Relaxed structures: Cmcm NbB(010) on I4/mmm Ba2ZrO4(001)

8 cells of NbB(010) on 5 of Ba2ZrO4(001), with [10-1] along [2-10]; the film is strained by +4.5% and +0.4% in the plane and −0.9% along its normal. The learned potential PET-MAD placed the film on the substrate, for up to three pairs of terminations. DFT then relaxed up to 6 Å on each side of the interface, with the rest of the substrate held and the rest of the film rigid, and the same atoms of each slab alone.

The strained slab of Cmcm NbB(010) alone (48 B and 48 Nb atoms), relaxed in r2SCAN+rVV10:
96
Lattice="4.1816 8.3632 0 -8.3632 4.1816 0 0 0 24" pbc="T T F"
Nb -1.066 1.291 6.459
Nb -5.248 3.381 6.459
Nb -2.111 4.427 6.459
Nb 1.025 5.472 6.459
Nb -6.293 6.518 6.459
Nb -3.157 7.563 6.459
Nb -0.021 8.608 6.459
Nb -4.202 10.699 6.459
B -3.157 2.336 7.168
B -0.021 3.381 7.168
B -7.339 4.427 7.168
B -4.202 5.472 7.168
B -1.066 6.518 7.168
B 2.07 7.563 7.168
B -5.248 8.608 7.168
B -2.112 9.654 7.168
B 0.501 1.815 8.166
B -3.68 3.906 8.166
B -0.544 4.951 8.166
B 2.592 5.996 8.166
B -4.726 7.042 8.166
B -1.589 8.087 8.166
B 1.547 9.133 8.166
B -2.635 11.223 8.166
Nb -1.589 2.86 8.902
Nb 1.547 3.905 8.902
Nb -5.771 4.951 8.902
Nb -2.635 5.996 8.902
Nb 0.502 7.042 8.902
Nb 3.638 8.087 8.902
Nb -3.68 9.132 8.902
Nb -0.544 10.178 8.902
Nb 0.501 1.815 10.759
Nb -3.68 3.905 10.759
Nb -0.544 4.951 10.759
Nb 2.592 5.996 10.759
Nb -4.726 7.042 10.759
Nb -1.589 8.087 10.759
Nb 1.547 9.133 10.759
Nb -2.635 11.223 10.759
B -1.589 2.86 11.472
B 1.547 3.905 11.472
B -5.771 4.95 11.472
B -2.635 5.996 11.472
B 0.501 7.041 11.472
B 3.638 8.087 11.472
B -3.68 9.132 11.472
B -0.544 10.178 11.472
B -1.067 1.292 12.531
B -5.248 3.383 12.531
B -2.112 4.429 12.531
B 1.024 5.474 12.531
B -6.294 6.52 12.531
B -3.157 7.565 12.531
B -0.021 8.61 12.531
B -4.203 10.701 12.531
Nb -3.158 2.339 13.241
Nb -0.022 3.384 13.241
Nb -7.34 4.429 13.241
Nb -4.203 5.475 13.241
Nb -1.067 6.52 13.241
Nb 2.069 7.566 13.241
Nb -5.249 8.611 13.241
Nb -2.112 9.656 13.241
Nb -1.066 1.292 15.067
Nb -5.248 3.382 15.067
Nb -2.112 4.428 15.067
Nb 1.025 5.473 15.067
Nb -6.293 6.519 15.067
Nb -3.157 7.564 15.067
Nb -0.021 8.61 15.067
Nb -4.202 10.7 15.067
B -3.158 2.338 15.777
B -0.022 3.384 15.777
B -7.34 4.429 15.777
B -4.204 5.474 15.777
B -1.067 6.52 15.777
B 2.069 7.565 15.777
B -5.249 8.611 15.777
B -2.113 9.656 15.777
B 0.502 1.81 16.81
B -3.68 3.901 16.81
B -0.544 4.946 16.81
B 2.593 5.992 16.81
B -4.725 7.037 16.81
B -1.589 8.082 16.81
B 1.547 9.128 16.81
B -2.634 11.219 16.81
Nb -1.588 2.857 17.485
Nb 1.548 3.902 17.485
Nb -5.769 4.948 17.485
Nb -2.633 5.993 17.485
Nb 0.503 7.039 17.485
Nb 3.639 8.084 17.485
Nb -3.679 9.13 17.485
Nb -0.542 10.175 17.485
